Relaxed point defects in Ni3Gd (P3m1)

Each is one defect in a periodic cell, named by the atoms that it adds and removes. Nearby atoms may have rearranged, and its site needn't be the most stable one. Unless it was free, the lattice is the bulk crystal's, which may come from another functional.

One Gd vacancy (Gd23Ni72, net moment 147.8 μB), relaxed in r2SCAN:
95
Lattice="-9.8954 0 0 4.9477 -8.5697 0 0 0 16.1485" pbc="T T T"
Gd -4.948 0 0.002
Gd -2.456 -4.275 0.061
Gd 2.456 -4.275 0.061
Gd 0 -0.021 0.061
Ni -3.706 -6.43 1.838
Ni 3.706 -6.43 1.838
Ni -4.948 -4.279 1.838
Ni -1.241 -6.418 1.943
Ni 1.241 -6.418 1.943
Ni -6.191 -2.151 1.943
Ni -3.705 -2.151 1.943
Ni -7.432 -0.001 1.943
Ni -2.464 -0.001 1.943
Ni 0 -4.282 1.984
Ni -1.235 -2.144 1.984
Ni 1.235 -2.144 1.984
Gd -4.948 0 3.395
Gd -4.948 -8.114 3.578
Gd -7.027 -4.513 3.578
Gd -2.868 -4.513 3.578
Ni -2.4 -7.184 4.03
Ni 2.4 -7.184 4.03
Ni 0 -2.857 3.986
Ni -4.948 -2.772 4.03
Gd 0 -5.608 4.542
Gd -7.513 -1.481 4.542
Gd -2.383 -1.481 4.542
Ni -3.639 -7.888 6.105
Ni -1.236 -7.856 6.117
Ni 1.236 -7.856 6.117
Ni 3.639 -7.888 6.105
Ni -2.41 -5.759 6.105
Ni 2.41 -5.759 6.105
Ni -1.215 -3.558 6.118
Ni 1.215 -3.558 6.118
Ni -6.177 -3.493 6.105
Ni -3.719 -3.493 6.105
Ni 0 -1.453 6.118
Ni -4.948 -1.427 6.117
Gd -4.948 -5.713 7.364
Gd 0 -5.742 7.746
Gd -7.397 -1.414 7.746
Gd -2.499 -1.414 7.746
Ni -4.948 -8.557 8.065
Ni -7.411 -4.291 8.065
Ni -2.485 -4.291 8.065
Ni -4.948 0 8.124
Ni 0 -2.857 8.307
Ni -2.614 -7.06 8.356
Ni 2.614 -7.06 8.356
Ni -4.948 -3.019 8.356
Ni -4.948 -7.126 9.937
Ni -6.172 -5.007 9.937
Ni -3.724 -5.007 9.937
Ni -1.26 -4.995 10.044
Ni 1.26 -4.995 10.044
Ni -7.414 -2.879 10.044
Ni -2.482 -2.879 10.044
Ni -8.674 -0.696 10.044
Ni -1.221 -0.696 10.044
Ni 0 -7.159 10.091
Ni -6.169 -0.705 10.091
Ni -3.726 -0.705 10.091
Gd -2.49 -7.132 11.262
Gd 2.49 -7.132 11.262
Gd -4.948 -2.875 11.262
Gd 0 -2.857 11.262
Ni -4.948 -5.713 12.064
Ni 0 -5.698 12.115
Ni -7.434 -1.436 12.115
Ni -2.461 -1.436 12.115
Gd -2.471 -4.283 12.749
Gd 2.471 -4.283 12.749
Gd -4.948 0 12.745
Gd 0 -0.004 12.749
Ni -3.703 -6.432 14.142
Ni 3.703 -6.432 14.142
Ni -4.948 -4.276 14.142
Ni -1.236 -6.424 14.161
Ni 1.236 -6.424 14.161
Ni 0 -4.278 14.183
Ni -6.188 -2.144 14.161
Ni -3.707 -2.144 14.161
Ni -1.231 -2.146 14.183
Ni 1.231 -2.146 14.183
Ni -7.424 -0.002 14.161
Ni -2.471 -0.002 14.161
Ni -2.455 -7.152 16.093
Ni 2.455 -7.152 16.093
Ni -4.948 -5.713 16.066
Ni 0 -5.707 16.138
Ni 0 -2.857 16.144
Ni -4.948 -2.835 16.093
Ni -7.427 -1.431 16.138
Ni -2.468 -1.431 16.138
